Relaxed surfaces of Ca2RuO4 (Pbca)

Miller indices refer to the conventional cell with roughly a = 5.4 Å, b = 5.6 Å, c = 11.8 Å. A slab's termination, or an adsorbate's site, needn't be the most stable one. Unless it was free, the lattice is the bulk crystal's, which may come from another functional.

A (001) slab (8 Ca, 16 O and 4 Ru atoms), relaxed in r2SCAN:
28
Lattice="5.3546 0 0 0 5.7296 0 0 0 24.6568" pbc="T T F"
O 0.414 0.168 7.528
O 2.264 3.033 7.528
Ca 0.06 2.446 7.768
Ca 2.618 5.311 7.768
O 3.677 1.109 9.048
O 4.355 3.974 9.049
Ru 2.683 2.861 9.404
Ru 5.349 5.726 9.404
O 1 1.753 9.76
O 1.677 4.618 9.76
Ca 2.675 0.402 11.141
Ca 0.003 3.267 11.141
O 3.091 2.721 11.328
O 4.941 5.586 11.328
O 0.413 2.721 13.329
O 2.264 5.586 13.329
Ca 5.352 0.402 13.516
Ca 2.68 3.267 13.516
O 3.677 1.753 14.896
O 4.354 4.618 14.897
Ru 0.005 2.861 15.253
Ru 2.671 5.726 15.252
O 0.999 1.109 15.608
O 1.677 3.974 15.608
Ca 2.736 2.446 16.888
Ca 5.294 5.311 16.889
O 3.091 0.168 17.128
O 4.94 3.033 17.129

A (010) slab (16 Ca, 32 O and 8 Ru atoms), relaxed in r2SCAN:
56
Lattice="5.3546 0 0 0 11.631 0 0 0 25.8664" pbc="T T F"
O 3.613 5.983 7.572
O 0.936 11.463 7.572
Ca 5.321 1.702 8.388
Ca 2.644 4.113 8.388
O 0.262 7.711 8.607
O 2.939 9.735 8.607
Ru 5.121 5.896 8.689
Ru 2.444 11.551 8.689
O 2.251 1.924 8.76
O 4.929 3.891 8.76
Ca 2.542 7.526 8.885
Ca 5.219 9.92 8.885
O 4.334 0.323 9.821
O 1.657 5.492 9.821
O 4.438 6.062 10.52
O 1.761 11.384 10.52
Ca 2.792 1.724 11.118
Ca 0.115 4.092 11.118
O 2.378 7.724 11.324
O 5.055 9.723 11.324
Ru 2.748 5.817 11.493
Ru 0.07 11.629 11.494
O 0.463 1.917 11.645
O 3.141 3.899 11.646
Ca 0.113 7.543 11.878
Ca 2.79 9.904 11.878
O 3.784 0.33 12.634
O 1.107 5.485 12.634
O 3.784 6.146 13.232
O 1.107 11.301 13.232
Ca 0.113 1.727 13.988
Ca 2.79 4.088 13.988
O 0.463 7.732 14.221
O 3.141 9.714 14.221
Ru 2.748 0.001 14.373
Ru 0.07 5.814 14.373
O 2.378 1.908 14.543
O 5.055 3.907 14.543
Ca 2.792 7.539 14.748
Ca 0.115 9.907 14.748
O 4.438 0.247 15.346
O 1.761 5.569 15.346
O 4.334 6.138 16.046
O 1.657 11.308 16.045
Ca 2.542 1.711 16.982
Ca 5.219 4.105 16.982
O 2.251 7.74 17.107
O 4.929 9.706 17.106
Ru 5.121 0.08 17.178
Ru 2.444 5.735 17.178
O 0.262 1.896 17.26
O 2.939 3.92 17.26
Ca 5.321 7.518 17.478
Ca 2.644 9.928 17.478
O 3.613 0.168 18.294
O 0.936 5.647 18.295
